Relaxed structures: Pm-3m TbMg(110) on P42/mnm ZnF2(110)

3 cells of TbMg(110) on 3 of ZnF2(110), with [1-11] along [1-10]; the film is strained by +1.2% and +0.9% in the plane and −0.4% along its normal. The learned potential PET-MAD placed the film on the substrate, for up to three pairs of terminations. DFT then relaxed up to 6 Å on each side of the interface, with the rest of the substrate held and the rest of the film rigid, and the same atoms of each slab alone.

The interface (72 F, 15 Mg, 15 Tb and 36 Zn atoms), relaxed in r2SCAN+rVV10:
138
Lattice="0 6.6227 0 -9.3961 0 0 0 0 44.8" pbc="T T F"
F -9.395 6.622 6.65
F -6.263 6.622 6.65
F -3.131 6.622 6.65
Zn -7.828 0.003 7.787
Zn -4.696 0.003 7.787
Zn -1.564 0.003 7.787
F -7.826 2.089 7.806
F -4.694 2.089 7.806
F -1.562 2.089 7.806
F -7.828 4.542 7.818
F -4.696 4.542 7.818
F -1.564 4.542 7.818
Zn -9.392 3.315 8.021
Zn -6.26 3.315 8.021
Zn -3.128 3.315 8.021
F -6.264 0.009 9.222
F -3.132 0.009 9.222
F 0 0.009 9.222
F -6.263 3.308 9.986
F -3.131 3.308 9.986
F 0.001 3.308 9.986
Zn -9.395 -0.001 11.218
Zn -6.263 -0.001 11.218
Zn -3.131 -0.001 11.218
F -7.828 1.308 11.266
F -4.696 1.308 11.266
F -1.564 1.308 11.266
Zn -7.829 3.31 11.299
Zn -4.697 3.31 11.299
Zn -1.565 3.31 11.299
F -7.828 5.313 11.263
F -4.696 5.313 11.263
F -1.564 5.313 11.263
F -6.264 3.311 12.565
F -3.132 3.311 12.565
F 0 3.311 12.565
F -6.264 0 13.265
F -3.132 0 13.265
F 0 0 13.265
Zn -7.83 0 14.571
Zn -4.698 0 14.571
Zn -1.566 0 14.571
F -7.83 2.005 14.571
F -4.698 2.005 14.571
F -1.566 2.005 14.571
Zn -6.264 3.311 14.571
Zn -3.132 3.311 14.571
Zn 0 3.311 14.571
F -7.83 4.617 14.571
F -4.698 4.617 14.571
F -1.566 4.617 14.571
F -6.264 0 15.877
F -3.132 0 15.877
F 0 0 15.877
F -6.264 3.311 16.576
F -3.132 3.311 16.576
F 0 3.311 16.576
Zn -6.264 0 17.882
Zn -3.132 0 17.882
Zn 0 0 17.882
F -7.83 1.306 17.882
F -4.698 1.306 17.882
F -1.566 1.306 17.882
Zn -7.83 3.311 17.882
Zn -4.698 3.311 17.882
Zn -1.566 3.311 17.882
F -7.83 5.317 17.882
F -4.698 5.317 17.882
F -1.566 5.317 17.882
F -6.264 3.311 19.188
F -3.132 3.311 19.188
F 0 3.311 19.188
F -6.264 0 19.887
F -3.132 0 19.887
F 0 0 19.887
F -4.781 2.041 21.146
F -1.498 2.01 21.101
Zn -3.117 3.258 21.112
F -7.898 4.595 21.082
Zn -4.706 0.05 21.212
Zn -9.381 3.275 21.246
Zn -6.223 3.46 21.165
F -4.617 4.665 21.152
Zn -1.549 6.61 21.153
F -1.533 4.587 21.268
Zn -7.87 6.583 21.298
F -7.732 2.002 21.56
F -0.086 0.035 22.523
F -3.087 0.156 22.48
F -6.249 6.467 22.531
F -3.144 3.141 23.026
F -6.387 3.791 23.133
F -9.281 3.159 23.368
Zn -7.51 2.346 23.89
F -5.487 1.744 24.139
Zn -1.626 4.01 24.173
Zn -2.057 6.443 24.214
Zn -4.588 3.506 24.348
Zn -5.719 6.375 24.583
F -7.686 0.603 24.804
F -1.946 1.759 24.809
Zn -3.749 5.354 25.635
F -7.166 3.103 25.833
F -8.842 4.96 25.781
F -9.358 1.686 26.388
F -4.352 1.816 26.609
F -1.342 3.638 26.692
Tb -2.175 1.588 27.023
Mg -8.765 3.444 27.002
Tb -8.189 6.572 26.956
Tb -5.513 3.64 27.256
Mg -5.028 0.225 27.599
F -6.641 1.527 27.744
Mg -2.209 5.044 27.738
Mg -0.718 0.303 29.895
Mg -7.085 4.941 29.859
Mg -3.706 2.409 30.002
Tb -6.95 1.639 30.084
Tb -0.642 3.638 30.25
Tb -3.894 5.686 30.26
Mg -5.354 0.376 32.767
Tb -2.222 1.48 32.767
Mg -8.486 2.584 32.767
Tb -5.354 3.688 32.767
Mg -2.222 4.792 32.767
Tb -8.486 5.895 32.767
Mg -0.656 0.379 35.387
Mg -3.788 2.586 35.387
Mg -6.92 4.794 35.387
Tb -6.923 1.48 35.477
Tb -0.659 3.688 35.477
Tb -3.791 5.895 35.477
Tb -2.227 1.479 37.969
Tb -5.359 3.686 37.969
Tb -8.491 5.894 37.969
Mg -5.358 0.377 38.136
Mg -8.49 2.585 38.136
Mg -2.226 4.793 38.136

The strained slab of Pm-3m TbMg(110) alone (15 Mg and 15 Tb atoms), relaxed in r2SCAN+rVV10:
30
Lattice="0 6.6227 0 -9.3961 0 0 0 0 24" pbc="T T F"
Mg -5.321 0.485 6.622
Mg -8.453 2.693 6.622
Mg -2.189 4.901 6.622
Tb -2.188 1.589 6.864
Tb -5.32 3.797 6.864
Tb -8.452 6.004 6.864
Tb -6.886 1.59 9.273
Tb -0.622 3.798 9.273
Tb -3.754 6.006 9.273
Mg -0.622 0.486 9.409
Mg -3.754 2.694 9.409
Mg -6.886 4.901 9.409
Mg -5.319 0.486 12.002
Tb -2.187 1.59 12.002
Mg -8.451 2.694 12.002
Tb -5.319 3.798 12.002
Mg -2.187 4.901 12.002
Tb -8.451 6.005 12.002
Mg -0.621 0.488 14.621
Mg -3.753 2.696 14.621
Mg -6.885 4.904 14.621
Tb -6.888 1.59 14.712
Tb -0.624 3.798 14.712
Tb -3.756 6.005 14.712
Tb -2.192 1.589 17.203
Tb -5.324 3.796 17.203
Tb -8.456 6.004 17.203
Mg -5.323 0.487 17.371
Mg -8.455 2.695 17.371
Mg -2.191 4.902 17.371
